Relaxed structures from a DFT study of Al on Si's site at the C core of the basal 30° Shockley partial in SiC (P63mc)

They can include metastable forms and reference structures, such as a clean host or a free molecule. Learned potentials proposed many of the starting structures, and made any amorphous part.

The defect in the dipole's cell (AlC448Si447, charge +1), relaxed in r2SCAN:
896
Lattice="19.1785 -20.1684 -0.681 18.2296 20.1684 0.7312 0 0 12.3107" pbc="T T T"
C 20.71 -0.313 0.03
Si 17.148 0.312 0.041
Si 20.814 -2.203 0.146
C 15.403 -0.332 0.093
Si 11.863 0.266 0.053
C 17.266 -17.957 0.178
Si 20.837 -17.333 0.188
C 20.885 -15.442 0.244
C 20.897 -5.354 0.249
Si 19.103 -4.73 0.235
C 19.054 -2.835 0.167
C 24.431 -2.802 0.2
Si 15.492 -2.219 0.198
Si 26.203 -2.151 0.219
C 15.551 -15.433 0.276
Si 19.116 -14.808 0.254
C 19.139 -12.913 0.287
C 24.5 -12.927 0.312
Si 15.587 -12.284 0.322
Si 20.927 -12.291 0.289
C 15.592 -10.403 0.324
C 20.931 -10.398 0.303
Si 17.371 -9.771 0.302
Si 22.715 -9.767 0.324
C 17.363 -7.879 0.287
C 22.706 -7.862 0.321
Si 15.583 -7.259 0.3
Si 20.918 -7.247 0.287
C 15.564 -5.376 0.275
Si 13.782 -4.754 0.313
Si 24.47 -4.705 0.286
C 13.745 -2.866 0.277
Si 10.247 -2.314 0.336
C 13.805 -12.901 0.361
C 10.257 -10.391 0.428
C 26.286 -10.4 0.382
Si 12.037 -9.77 0.376
Si 28.071 -9.773 0.449
C 12.033 -7.893 0.357
Si 10.253 -7.282 0.418
Si 26.284 -7.221 0.393
C 10.249 -5.414 0.422
C 26.279 -5.302 0.363
C 28.066 -7.854 0.473
Si 8.478 -4.781 0.495
Si 29.895 -4.705 0.533
C 8.483 -2.908 0.532
C 31.671 -5.347 0.587
C 29.935 -2.797 0.583
Si 4.999 -2.22 0.646
Si 8.648 0.253 0.574
C 3.216 -2.845 0.659
Si 31.754 -2.194 0.671
C 5.069 -0.329 0.743
C 31.873 -0.295 0.811
Si 3.325 0.313 0.77
Si 35.421 0.323 0.819
Si 30.149 0.355 0.881
C 8.788 2.081 0.911
C 3.42 2.202 0.867
Si 7.05 2.775 0.922
Si 33.746 2.85 0.947
C 30.201 2.248 1.011
C 7.09 4.684 0.995
Si 5.31 5.333 0.962
Si 7.112 7.858 1.041
Si 28.487 2.984 1.141
Si 10.692 5.304 1.135
Si 32.023 5.383 1.062
C 10.697 7.228 1.114
C 28.49 4.831 1.163
Si 26.709 5.431 1.247
C 26.708 7.3 1.236
Si 12.472 7.854 1.205
Si 28.487 7.912 1.174
C 12.467 9.759 1.215
Si 24.925 10.403 1.23
C 24.928 12.28 1.224
Si 12.473 12.919 1.243
C 25.001 2.255 1.334
C 12.5 4.682 1.265
C 23.183 4.754 1.333
Si 16.074 5.348 1.334
C 16.054 7.246 1.287
C 21.385 7.265 1.315
Si 17.825 7.876 1.308
Si 23.15 7.902 1.29
C 17.818 9.766 1.293
C 23.149 9.777 1.269
Si 14.248 10.389 1.261
Si 19.595 10.4 1.294
C 14.253 12.294 1.278
C 19.602 12.293 1.298
Si 17.827 12.915 1.305
Si 23.157 12.911 1.27
C 17.85 14.806 1.333
C 23.172 14.79 1.299
Si 16.081 15.437 1.329
Si 21.409 15.432 1.333
C 14.362 2.189 1.423
C 19.713 2.215 1.443
Si 12.532 2.775 1.38
Si 17.918 2.837 1.437
Si 23.219 2.872 1.388
C 17.869 4.726 1.366
Si 21.4 5.377 1.352
C 16.126 17.335 1.385
Si 17.922 17.963 1.406
Si 25.069 0.361 1.473
C 17.995 19.859 1.482
C 18.068 -0.322 1.589
C 23.352 -0.298 1.557
Si 14.454 0.3 1.605
Si 19.809 0.322 1.554
C 19.926 -17.96 1.711
Si 18.169 -17.328 1.728
C 16.397 -2.847 1.738
C 21.733 -2.823 1.706
Si 18.15 -2.21 1.695
Si 23.498 -2.188 1.705
C 12.671 -0.36 1.693
C 18.213 -15.44 1.786
Si 16.45 -14.802 1.816
Si 21.797 -14.817 1.793
C 21.817 -12.916 1.826
Si 18.254 -12.289 1.831
Si 23.609 -12.299 1.849
C 18.26 -10.401 1.839
Si 20.04 -9.769 1.839
C 14.695 -7.881 1.848
C 20.031 -7.872 1.828
Si 18.248 -7.253 1.819
C 18.227 -5.365 1.786
C 23.582 -5.335 1.826
Si 16.44 -4.738 1.796
Si 21.78 -4.722 1.782
C 27.206 -2.72 1.826
Si 12.828 -2.233 1.808
C 16.47 -12.912 1.851
Si 12.926 -12.269 1.912
C 12.928 -10.397 1.906
C 23.609 -10.397 1.869
Si 14.704 -9.768 1.866
Si 25.394 -9.765 1.914
C 25.387 -7.848 1.921
Si 12.913 -7.262 1.884
Si 23.597 -7.236 1.864
C 12.895 -5.38 1.868
Si 11.112 -4.753 1.944
Si 27.191 -4.666 1.906
Si 9.364 -9.771 1.976
C 9.362 -7.9 1.963
Si 7.589 -7.273 2.022
Si 28.966 -7.232 2.028
C 7.597 -5.402 2.044
C 28.975 -5.317 2.042
C 11.067 -2.833 1.95
Si 5.838 -4.748 2.103
Si 32.583 -4.727 2.148
Si 7.665 -2.252 2.116
Si 29.051 -2.169 2.123
C 5.874 -2.858 2.16
C 32.63 -2.824 2.208
Si 2.347 -2.208 2.209
C 7.822 -0.369 2.194
Si 34.434 -2.203 2.251
C 2.413 -0.314 2.286
C 34.521 -0.306 2.347
Si 0.666 0.319 2.306
Si 6.029 0.289 2.273
C 29.279 -0.292 2.418
Si 32.776 0.332 2.374
Si 27.646 0.555 2.361
C 6.123 2.174 2.44
Si 4.35 2.817 2.425
C 32.848 2.22 2.479
Si 31.108 2.873 2.546
C 4.393 4.712 2.484
Al 9.791 2.717 2.594
C 9.793 4.733 2.631
C 31.126 4.754 2.607
Si 8.017 5.314 2.561
C 7.999 7.236 2.583
C 27.625 2.373 2.707
Si 29.376 5.428 2.69
C 29.376 7.297 2.705
Si 9.794 7.842 2.651
C 9.787 9.758 2.678
Si 11.569 10.389 2.744
Si 25.854 2.932 2.833
C 25.829 4.794 2.806
Si 13.391 5.326 2.805
C 13.376 7.234 2.762
C 24.044 7.283 2.827
Si 15.151 7.864 2.813
Si 25.815 7.91 2.781
C 15.145 9.761 2.806
C 20.486 9.771 2.832
C 25.815 9.777 2.761
Si 16.924 10.394 2.829
Si 22.26 10.405 2.812
C 11.569 12.303 2.767
C 16.931 12.292 2.84
C 22.266 12.29 2.811
Si 15.153 12.914 2.826
Si 20.494 12.916 2.838
C 11.707 2.109 2.925
C 22.365 2.23 2.949
C 15.195 4.713 2.874
C 20.531 4.736 2.903
Si 18.742 5.362 2.898
Si 24.051 5.404 2.853
C 18.722 7.255 2.855
Si 20.491 7.887 2.851
C 15.177 14.809 2.854
C 20.514 14.801 2.866
Si 18.748 15.436 2.882
C 18.79 17.33 2.936
C 26.078 -0.244 3.044
C 17.048 2.206 2.986
Si 15.242 2.821 2.96
Si 20.575 2.85 2.967
C 15.411 -0.334 3.14
C 20.717 -0.312 3.117
Si 17.152 0.312 3.1
Si 22.456 0.339 3.073
C 19.056 -2.833 3.248
Si 20.817 -2.202 3.226
C 17.268 -17.957 3.258
Si 20.838 -17.334 3.263
C 20.886 -15.443 3.321
Si 19.117 -14.809 3.331
C 15.564 -5.376 3.349
C 20.898 -5.353 3.328
Si 19.104 -4.729 3.314
C 13.746 -2.869 3.335
C 24.453 -2.788 3.274
Si 15.491 -2.22 3.263
Si 26.236 -2.135 3.296
Si 11.813 0.268 3.302
C 15.552 -15.434 3.355
C 13.805 -12.903 3.439
C 19.14 -12.914 3.365
C 24.498 -12.924 3.39
Si 15.588 -12.284 3.398
Si 20.928 -12.292 3.366
C 15.592 -10.403 3.399
C 20.932 -10.398 3.38
Si 17.37 -9.771 3.379
Si 22.715 -9.767 3.402
C 12.033 -7.893 3.434
C 17.363 -7.879 3.363
C 22.706 -7.862 3.399
Si 15.583 -7.259 3.378
Si 20.918 -7.247 3.366
C 26.283 -5.3 3.437
Si 13.782 -4.755 3.386
Si 24.478 -4.698 3.361
C 10.257 -10.391 3.507
C 26.287 -10.4 3.463
Si 12.037 -9.771 3.452
Si 28.071 -9.774 3.526
Si 10.253 -7.283 3.486
Si 26.285 -7.221 3.469
C 10.248 -5.417 3.492
C 28.067 -7.854 3.55
Si 8.476 -4.787 3.583
Si 29.896 -4.713 3.612
C 8.475 -2.918 3.645
Si 10.229 -2.306 3.598
C 31.672 -5.35 3.665
C 3.216 -2.845 3.731
C 29.938 -2.809 3.668
Si 5 -2.22 3.715
Si 31.756 -2.196 3.754
C 5.078 -0.329 3.787
Si 3.329 0.312 3.828
Si 8.594 0.28 3.85
C 31.877 -0.297 3.904
Si 35.423 0.321 3.902
Si 30.153 0.36 3.939
C 3.422 2.201 3.941
Si 7.051 2.794 4.029
Si 33.747 2.85 4.025
Si 5.306 5.338 4.039
C 8.778 2.115 4.146
C 30.219 2.242 4.092
C 7.082 4.696 4.073
Si 32.024 5.382 4.14
Si 7.112 7.858 4.116
C 10.223 -0.502 4.159
Si 28.507 2.95 4.205
C 28.488 4.804 4.247
Si 10.693 5.303 4.185
C 10.696 7.227 4.207
C 12.507 4.692 4.336
Si 26.711 5.423 4.323
C 26.71 7.294 4.314
Si 12.472 7.853 4.285
Si 28.487 7.911 4.253
C 12.467 9.759 4.293
C 23.15 9.776 4.346
Si 14.249 10.389 4.338
Si 24.925 10.403 4.307
C 24.928 12.281 4.3
Si 12.474 12.917 4.32
Si 23.158 12.911 4.345
C 25.007 2.27 4.407
Si 12.552 2.79 4.428
C 17.868 4.725 4.445
C 23.185 4.756 4.41
Si 16.073 5.347 4.412
Si 21.4 5.378 4.429
C 16.053 7.246 4.365
C 21.385 7.266 4.393
Si 17.825 7.876 4.386
Si 23.152 7.901 4.367
C 17.818 9.766 4.371
Si 19.595 10.4 4.372
C 14.254 12.293 4.356
C 19.602 12.293 4.377
Si 17.827 12.915 4.384
C 17.85 14.805 4.412
C 23.172 14.79 4.371
Si 16.081 15.436 4.408
Si 21.41 15.432 4.408
Si 25.116 0.396 4.525
C 14.382 2.193 4.515
C 19.712 2.215 4.521
Si 17.916 2.836 4.517
Si 23.218 2.876 4.463
C 16.127 17.334 4.466
Si 17.923 17.963 4.486
C 23.398 -0.292 4.634
Si 19.803 0.322 4.633
C 17.997 19.858 4.565
C 18.052 -0.32 4.669
Si 14.541 0.3 4.673
C 19.929 -17.961 4.789
Si 18.171 -17.329 4.807
C 16.388 -2.842 4.816
C 21.745 -2.818 4.783
Si 18.145 -2.208 4.773
Si 23.514 -2.186 4.78
C 12.858 -0.375 4.76
C 18.214 -15.44 4.864
Si 16.451 -14.802 4.895
Si 21.792 -14.813 4.871
C 16.47 -12.911 4.929
C 21.816 -12.914 4.904
Si 18.254 -12.289 4.909
Si 23.608 -12.298 4.927
C 18.259 -10.401 4.917
C 23.609 -10.397 4.948
Si 14.708 -9.775 4.944
Si 20.039 -9.769 4.916
C 14.705 -7.894 4.926
C 20.03 -7.871 4.905
Si 18.246 -7.252 4.897
Si 23.598 -7.235 4.94
C 12.929 -5.419 4.946
C 18.224 -5.363 4.863
C 23.586 -5.332 4.901
Si 16.436 -4.736 4.875
Si 21.784 -4.719 4.859
C 27.199 -2.733 4.909
Si 12.876 -2.259 4.885
Si 12.925 -12.271 4.99
C 12.927 -10.398 4.984
Si 25.394 -9.765 4.992
C 9.365 -7.892 5.041
C 25.388 -7.848 4.998
Si 12.93 -7.283 4.962
Si 11.154 -4.834 5.018
Si 27.188 -4.675 4.983
C 11.17 -3.008 5.02
Si 9.365 -9.767 5.054
Si 7.587 -7.275 5.101
Si 28.966 -7.235 5.107
C 7.589 -5.407 5.124
C 28.973 -5.321 5.12
Si 5.827 -4.755 5.181
Si 32.583 -4.728 5.226
C 5.839 -2.875 5.239
Si 7.6 -2.252 5.198
Si 29.028 -2.186 5.187
C 32.63 -2.827 5.289
Si 2.354 -2.208 5.287
Si 34.434 -2.204 5.331
C 7.608 -0.373 5.296
C 2.432 -0.314 5.363
C 29.18 -0.277 5.427
C 34.519 -0.307 5.429
Si 0.675 0.318 5.384
Si 5.929 0.303 5.364
Si 32.776 0.333 5.451
C 6.086 2.188 5.525
Si 4.331 2.829 5.506
C 32.85 2.22 5.561
Si 31.115 2.875 5.623
C 4.385 4.72 5.562
Si 8.006 5.305 5.63
Si 27.621 0.54 5.745
Si 9.784 2.729 5.668
C 9.798 4.653 5.7
C 31.127 4.752 5.686
C 8.009 7.224 5.661
Si 9.796 7.847 5.729
C 27.603 2.336 5.776
Si 29.375 5.42 5.766
C 13.377 7.231 5.842
C 29.375 7.29 5.783
C 9.786 9.759 5.757
C 25.817 9.778 5.838
Si 11.569 10.388 5.821
C 11.569 12.302 5.845
C 10.245 -0.515 5.899
Si 25.829 2.937 5.919
C 25.829 4.792 5.886
Si 13.39 5.324 5.881
Si 24.048 5.405 5.932
C 18.723 7.256 5.932
C 24.045 7.283 5.904
Si 15.152 7.864 5.891
Si 20.491 7.888 5.928
Si 25.817 7.909 5.858
C 15.144 9.76 5.884
C 20.486 9.771 5.909
Si 16.924 10.393 5.907
Si 22.26 10.405 5.889
C 16.931 12.292 5.918
C 22.267 12.291 5.889
Si 15.153 12.913 5.904
Si 20.495 12.916 5.915
C 15.176 14.808 5.932
C 20.516 14.802 5.944
C 11.642 2.153 5.96
C 22.368 2.231 6.024
Si 15.243 2.824 6.042
Si 20.576 2.85 6.043
C 15.194 4.715 5.956
C 20.532 4.736 5.98
Si 18.743 5.362 5.975
Si 18.75 15.436 5.96
C 18.794 17.331 6.015
Si 22.467 0.341 6.146
C 17.048 2.207 6.071
C 20.726 -0.31 6.187
C 26.068 -0.262 6.168
Si 11.87 0.268 6.202
Si 17.149 0.313 6.198
C 17.267 -17.957 6.336
Si 20.834 -17.333 6.344
C 19.06 -2.833 6.322
Si 20.821 -2.201 6.301
C 15.404 -0.331 6.252
C 15.552 -15.434 6.433
C 20.884 -15.442 6.399
Si 19.116 -14.808 6.409
C 19.14 -12.913 6.443
Si 20.927 -12.291 6.444
C 17.362 -7.879 6.442
Si 20.918 -7.246 6.442
C 15.564 -5.376 6.43
C 20.9 -5.352 6.404
Si 19.105 -4.729 6.39
Si 24.476 -4.703 6.44
C 13.746 -2.865 6.435
C 24.452 -2.792 6.356
Si 15.492 -2.218 6.354
Si 26.235 -2.169 6.39
C 13.806 -12.903 6.517
C 24.501 -12.928 6.467
Si 15.588 -12.284 6.477
C 15.592 -10.403 6.479
C 20.932 -10.398 6.458
C 26.287 -10.403 6.54
Si 12.037 -9.771 6.531
Si 17.37 -9.771 6.457
Si 22.715 -9.766 6.479
C 12.033 -7.894 6.512
C 22.706 -7.861 6.475
Si 15.582 -7.259 6.456
Si 26.284 -7.224 6.547
C 26.281 -5.304 6.516
Si 13.782 -4.754 6.469
Si 10.249 -2.314 6.491
C 10.256 -10.393 6.583
Si 28.071 -9.774 6.605
C 28.066 -7.855 6.629
Si 10.253 -7.282 6.573
C 10.25 -5.415 6.577
Si 8.479 -4.783 6.65
C 31.668 -5.347 6.743
Si 29.892 -4.71 6.688
C 8.487 -2.911 6.689
C 29.925 -2.795 6.739
Si 8.664 0.253 6.739
C 3.216 -2.846 6.815
Si 4.997 -2.221 6.801
Si 31.747 -2.199 6.827
C 5.067 -0.33 6.899
Si 3.323 0.312 6.926
C 31.844 -0.297 6.967
Si 35.421 0.322 6.98
Si 30.129 0.377 7.021
C 3.416 2.202 7.024
C 8.85 2.116 7.149
Si 7.051 2.783 7.087
Si 33.747 2.85 7.104
C 7.089 4.684 7.148
Si 5.306 5.333 7.115
C 30.208 2.247 7.167
Si 32.024 5.382 7.218
Si 7.114 7.854 7.193
Si 28.5 2.946 7.302
C 28.478 4.795 7.321
Si 10.695 5.29 7.272
C 10.691 7.212 7.279
Si 28.486 7.91 7.329
C 12.499 4.684 7.417
Si 26.705 5.424 7.405
C 16.054 7.248 7.443
C 26.709 7.293 7.392
Si 12.472 7.848 7.362
Si 23.151 7.901 7.445
C 12.464 9.755 7.371
C 17.818 9.766 7.449
C 23.149 9.776 7.423
Si 14.247 10.387 7.416
Si 19.595 10.4 7.449
Si 24.925 10.403 7.385
C 14.251 12.293 7.433
C 24.928 12.279 7.379
Si 12.471 12.918 7.398
Si 23.157 12.91 7.425
C 25 2.267 7.492
Si 12.521 2.783 7.511
Si 23.21 2.877 7.544
C 17.869 4.727 7.522
C 23.183 4.756 7.488
Si 16.075 5.35 7.489
Si 21.399 5.378 7.507
C 21.385 7.266 7.47
Si 17.826 7.877 7.464
C 19.602 12.293 7.454
Si 17.827 12.915 7.461
C 17.85 14.805 7.489
C 23.172 14.79 7.454
Si 16.081 15.436 7.486
Si 21.409 15.432 7.488
C 16.127 17.334 7.544
Si 25.092 0.394 7.645
C 14.346 2.19 7.586
C 19.714 2.216 7.597
Si 17.919 2.839 7.594
Si 17.922 17.963 7.563
C 17.995 19.858 7.641
C 18.068 -0.322 7.742
C 23.383 -0.294 7.713
Si 19.809 0.322 7.706
Si 18.151 -2.21 7.849
Si 14.453 0.299 7.762
C 19.924 -17.959 7.867
Si 18.168 -17.327 7.884
C 18.213 -15.439 7.942
Si 21.795 -14.817 7.948
C 18.227 -5.365 7.94
Si 21.782 -4.721 7.937
C 16.399 -2.847 7.893
C 21.741 -2.819 7.861
Si 23.508 -2.189 7.862
C 12.667 -0.352 7.854
Si 16.451 -14.801 7.972
C 16.47 -12.912 8.006
C 21.818 -12.916 7.981
Si 18.254 -12.288 7.987
Si 23.609 -12.298 8.004
C 18.26 -10.401 7.994
C 23.609 -10.397 8.024
Si 14.703 -9.769 8.022
Si 20.04 -9.769 7.994
C 14.694 -7.881 8.003
C 20.031 -7.871 7.982
Si 12.913 -7.263 8.039
Si 18.248 -7.253 7.974
Si 23.597 -7.237 8.018
C 12.895 -5.38 8.024
C 23.584 -5.334 7.979
Si 16.441 -4.738 7.951
C 27.192 -2.741 7.994
Si 12.828 -2.232 7.965
Si 12.925 -12.272 8.066
C 12.926 -10.399 8.061
Si 9.363 -9.771 8.131
Si 25.394 -9.767 8.069
C 9.362 -7.9 8.117
C 25.387 -7.85 8.076
Si 11.113 -4.755 8.099
Si 27.185 -4.681 8.066
C 11.068 -2.833 8.105
Si 7.588 -7.274 8.177
Si 28.965 -7.234 8.185
C 7.597 -5.403 8.199
C 28.973 -5.318 8.199
Si 5.838 -4.749 8.258
Si 32.58 -4.726 8.304
C 5.874 -2.859 8.314
Si 7.665 -2.257 8.268
Si 29.017 -2.187 8.271
C 7.823 -0.37 8.344
C 32.623 -2.822 8.365
Si 2.347 -2.209 8.364
Si 34.43 -2.203 8.407
C 2.412 -0.315 8.441
Si 6.024 0.286 8.426
C 29.15 -0.272 8.503
C 34.505 -0.306 8.502
Si 0.665 0.319 8.461
Si 32.756 0.335 8.53
C 6.119 2.173 8.593
C 32.842 2.221 8.637
Si 4.342 2.817 8.578
C 4.392 4.712 8.639
Si 31.106 2.876 8.71
Si 8.002 5.303 8.712
C 8.008 7.221 8.739
Si 9.776 2.723 8.766
C 9.793 4.645 8.78
C 31.124 4.753 8.762
Si 29.371 5.419 8.847
Si 9.794 7.843 8.807
C 9.786 9.755 8.834
Si 27.604 0.542 8.911
C 27.593 2.336 8.865
C 13.376 7.231 8.917
C 29.373 7.289 8.856
Si 25.815 7.909 8.937
C 25.815 9.777 8.916
Si 11.569 10.387 8.9
C 11.568 12.301 8.923
Si 25.82 2.937 9.01
C 15.193 4.714 9.029
C 25.825 4.793 8.967
Si 13.392 5.325 8.959
Si 24.045 5.406 9.012
C 18.723 7.256 9.01
C 24.043 7.283 8.983
Si 15.152 7.864 8.969
Si 20.491 7.888 9.006
C 15.143 9.76 8.962
C 20.486 9.771 8.987
Si 16.924 10.394 8.985
Si 22.26 10.405 8.967
C 16.93 12.292 8.995
C 22.266 12.29 8.966
Si 15.151 12.913 8.982
Si 20.494 12.916 8.993
C 15.174 14.809 9.01
C 20.514 14.801 9.022
Si 18.748 15.435 9.037
C 11.609 2.136 9.057
C 17.043 2.206 9.141
C 22.361 2.231 9.102
Si 15.237 2.823 9.114
Si 20.573 2.851 9.121
C 20.53 4.737 9.058
Si 18.742 5.363 9.053
C 18.79 17.329 9.092
C 26.039 -0.267 9.24
Si 22.447 0.339 9.226
C 15.409 -0.335 9.295
C 20.71 -0.312 9.261
Si 17.151 0.311 9.254
C 17.265 -17.956 9.412
Si 20.835 -17.333 9.417
C 19.056 -2.834 9.401
C 24.444 -2.794 9.436
Si 15.492 -2.221 9.418
Si 20.815 -2.202 9.379
C 15.551 -15.433 9.509
C 20.885 -15.442 9.476
Si 19.117 -14.808 9.486
C 19.14 -12.913 9.52
C 24.499 -12.924 9.545
Si 20.928 -12.291 9.522
C 20.931 -10.398 9.535
Si 17.37 -9.771 9.534
C 17.363 -7.879 9.518
Si 15.583 -7.259 9.533
Si 20.918 -7.247 9.52
C 15.564 -5.376 9.504
C 20.898 -5.354 9.481
Si 13.782 -4.756 9.541
Si 19.104 -4.73 9.468
Si 24.473 -4.704 9.52
C 13.745 -2.868 9.49
Si 26.225 -2.167 9.475
Si 11.792 0.257 9.454
C 13.805 -12.902 9.594
Si 15.588 -12.284 9.553
C 15.592 -10.403 9.554
C 26.287 -10.404 9.617
Si 12.037 -9.771 9.607
Si 22.714 -9.768 9.557
C 12.033 -7.894 9.589
C 22.706 -7.863 9.553
Si 10.252 -7.284 9.641
Si 26.283 -7.224 9.626
C 10.248 -5.417 9.647
C 26.279 -5.306 9.596
C 10.256 -10.391 9.66
Si 28.071 -9.774 9.682
C 28.066 -7.855 9.706
Si 8.476 -4.789 9.738
C 31.667 -5.344 9.82
Si 29.889 -4.703 9.768
C 8.474 -2.921 9.797
C 29.919 -2.786 9.821
Si 10.228 -2.315 9.752
C 3.216 -2.846 9.886
Si 4.998 -2.221 9.869
Si 31.74 -2.194 9.907
C 5.074 -0.329 9.939
C 31.827 -0.292 10.047
Si 3.326 0.312 9.981
Si 8.591 0.263 9.989
Si 35.419 0.323 10.054
Si 30.101 0.38 10.142
C 3.418 2.201 10.093
C 8.808 2.137 10.22
C 30.196 2.253 10.247
Si 7.033 2.798 10.172
Si 33.745 2.851 10.181
C 7.081 4.694 10.228
Si 5.302 5.338 10.195
C 10.217 -0.508 10.313
Si 32.023 5.383 10.296
Si 7.114 7.854 10.274
Si 28.479 2.952 10.403
C 28.479 4.805 10.397
Si 10.696 5.29 10.356
C 10.691 7.212 10.354
Si 12.472 7.847 10.44
Si 28.485 7.912 10.406
C 12.464 9.754 10.448
C 12.504 4.688 10.49
Si 26.705 5.427 10.485
C 16.054 7.246 10.52
C 21.384 7.267 10.548
C 26.708 7.297 10.47
Si 17.825 7.877 10.541
Si 23.15 7.903 10.523
C 17.818 9.766 10.526
C 23.149 9.777 10.501
Si 14.247 10.388 10.494
Si 19.595 10.4 10.527
Si 24.925 10.404 10.462
C 14.251 12.294 10.511
C 19.602 12.293 10.532
C 24.928 12.281 10.455
Si 12.471 12.92 10.476
Si 17.826 12.915 10.539
Si 23.157 12.911 10.5
C 23.172 14.791 10.526
C 24.989 2.26 10.57
Si 12.531 2.794 10.593
Si 23.21 2.875 10.622
C 17.867 4.725 10.599
C 23.181 4.756 10.566
Si 16.073 5.348 10.567
Si 21.398 5.379 10.585
C 17.85 14.805 10.567
Si 16.081 15.437 10.563
Si 21.409 15.432 10.563
C 16.126 17.335 10.619
Si 17.922 17.963 10.64
Si 25.068 0.374 10.725
C 14.361 2.191 10.658
C 19.711 2.215 10.674
Si 17.916 2.836 10.67
C 17.993 19.859 10.718
C 18.049 -0.322 10.82
C 23.35 -0.294 10.774
Si 14.536 0.298 10.825
Si 19.798 0.32 10.784
C 19.929 -17.96 10.944
C 21.733 -2.823 10.937
Si 18.143 -2.21 10.927
Si 23.496 -2.185 10.937
C 12.848 -0.367 10.911
Si 18.171 -17.328 10.961
C 18.214 -15.439 11.019
Si 16.45 -14.801 11.05
Si 21.792 -14.813 11.027
C 18.224 -5.364 11.018
Si 16.436 -4.737 11.029
Si 21.78 -4.722 11.015
C 16.387 -2.844 10.97
Si 12.873 -2.258 11.039
C 16.469 -12.911 11.084
C 21.815 -12.914 11.059
Si 12.926 -12.268 11.144
Si 18.254 -12.288 11.064
Si 23.608 -12.299 11.083
C 12.928 -10.396 11.139
C 18.259 -10.401 11.072
C 23.609 -10.397 11.102
Si 14.708 -9.774 11.099
Si 20.039 -9.769 11.072
Si 25.394 -9.766 11.147
C 14.706 -7.894 11.081
C 20.03 -7.872 11.06
Si 12.93 -7.283 11.117
Si 18.246 -7.253 11.052
Si 23.596 -7.238 11.096
C 12.928 -5.42 11.101
C 23.581 -5.337 11.057
Si 27.186 -4.675 11.144
C 27.191 -2.738 11.069
Si 9.365 -9.767 11.209
C 9.365 -7.892 11.196
C 25.387 -7.849 11.154
Si 11.153 -4.835 11.173
C 11.168 -3.009 11.175
Si 7.587 -7.275 11.257
Si 28.965 -7.232 11.262
C 7.589 -5.407 11.279
C 28.972 -5.318 11.276
Si 5.827 -4.755 11.336
Si 7.599 -2.252 11.348
Si 32.582 -4.725 11.38
C 5.839 -2.874 11.393
C 32.627 -2.823 11.437
Si 2.354 -2.208 11.442
Si 29.015 -2.159 11.363
C 7.605 -0.371 11.435
Si 34.431 -2.202 11.482
C 2.432 -0.314 11.517
Si 0.674 0.318 11.537
Si 5.925 0.303 11.514
C 29.141 -0.256 11.628
C 34.512 -0.305 11.573
Si 32.767 0.337 11.603
C 6.082 2.187 11.665
C 32.843 2.223 11.711
Si 4.329 2.829 11.655
C 4.385 4.72 11.717
Si 9.778 2.729 11.838
Si 31.104 2.877 11.787
C 31.125 4.756 11.839
Si 8.004 5.304 11.794
C 8.009 7.223 11.818
C 27.586 2.376 11.938
C 9.796 4.651 11.859
Si 29.374 5.43 11.92
C 29.376 7.297 11.932
Si 9.795 7.848 11.885
C 9.786 9.76 11.909
C 25.82 4.801 12.043
Si 13.389 5.321 12.045
C 13.377 7.229 11.995
Si 15.152 7.863 12.046
Si 25.814 7.912 12.015
C 15.144 9.76 12.039
C 25.816 9.78 11.993
Si 11.569 10.389 11.977
Si 22.26 10.406 12.045
C 11.569 12.303 12.001
C 22.268 12.292 12.044
C 10.239 -0.517 12.052
C 11.636 2.153 12.124
Si 25.829 2.941 12.074
C 15.193 4.713 12.109
C 20.53 4.736 12.136
Si 18.742 5.362 12.13
Si 24.045 5.409 12.089
C 18.722 7.256 12.087
C 24.042 7.286 12.06
Si 20.491 7.888 12.084
C 20.486 9.771 12.065
Si 16.924 10.393 12.062
C 16.93 12.292 12.073
Si 15.152 12.914 12.059
Si 20.495 12.917 12.071
C 15.175 14.81 12.086
C 20.516 14.802 12.099
Si 18.75 15.436 12.115
C 25.946 -0.286 12.246
C 17.046 2.205 12.22
C 22.361 2.23 12.182
Si 15.24 2.821 12.193
Si 20.574 2.85 12.199
C 18.794 17.331 12.169
Si 22.447 0.337 12.299
Si 27.581 0.559 12.294
